Relaxed point defects in NbV3O10 (P21)

Each is one defect in a periodic cell, named by the atoms that it adds and removes. Nearby atoms may have rearranged, and its site needn't be the most stable one. Unless it was free, the lattice is the bulk crystal's, which may come from another functional.

One interstitial Cu atom (CuNb4O40V12, net moment 3 μB), relaxed in r2SCAN with the lattice free:
57
Lattice="-5.407 -6.7847 -0.0502 -5.4825 6.8455 0.0333 -16.2583 0.0198 -11.7384" pbc="T T T"
O -23.229 1.318 -11.195
O -17.683 1.245 -11.116
Cu -21.562 0.328 -10.848
V -20.377 -2.547 -10.737
V -20.494 4.277 -10.637
O -21.864 -3.253 -10.477
O -21.953 3.538 -10.338
O -19.235 3.27 -10.222
O -19.148 -3.437 -10.046
O -20.363 -0.928 -10.049
O -14.932 -1.08 -9.798
V -17.667 2.213 -9.58
V -17.747 -4.616 -9.425
O -21.587 1.186 -9.137
O -16.164 1.277 -8.903
O -18.828 1.001 -8.719
O -13.383 1.015 -8.721
Nb -15.059 0.045 -8.188
Nb -20.298 0.125 -8.132
O -17.667 3.253 -8.055
O -17.499 -3.613 -7.837
O -16.568 5.725 -7.611
O -19.278 -1.491 -7.495
O -16.552 -1.069 -7.482
O -13.791 -1.464 -7.398
V -12.299 -2.155 -7.16
V -17.772 -2.158 -7.039
O -14.961 -5.893 -6.453
O -14.866 0.811 -6.363
O -12.128 -2.486 -5.433
O -12.305 4.382 -5.27
V -14.727 1.227 -4.706
V -9.373 1.269 -4.7
O -7.864 1.974 -4.454
O -10.473 -4.424 -4.381
O -13.259 1.946 -4.422
O -10.577 2.408 -4.23
Nb -11.943 -3.404 -3.782
O -9.515 -0.124 -3.808
O -14.971 -0.097 -3.682
Nb -12.046 3.487 -3.553
O -8.277 4.411 -3.061
O -8.305 -2.392 -3
O -10.928 -2.091 -2.9
O -10.94 4.714 -2.768
V -9.404 -1.383 -2.257
V -9.276 5.403 -2.222
O -6.667 2.266 -2.068
O -6.78 -4.486 -1.997
O -8.107 -0.103 -1.637
O -2.632 -0.216 -1.525
O -10.781 0.124 -1.394
V -6.714 -5.977 -1.118
V -6.817 0.851 -1.122
O -5.349 -0.038 -1.026
O -3.864 -2.37 -0.728
O -9.501 -2.148 -0.694
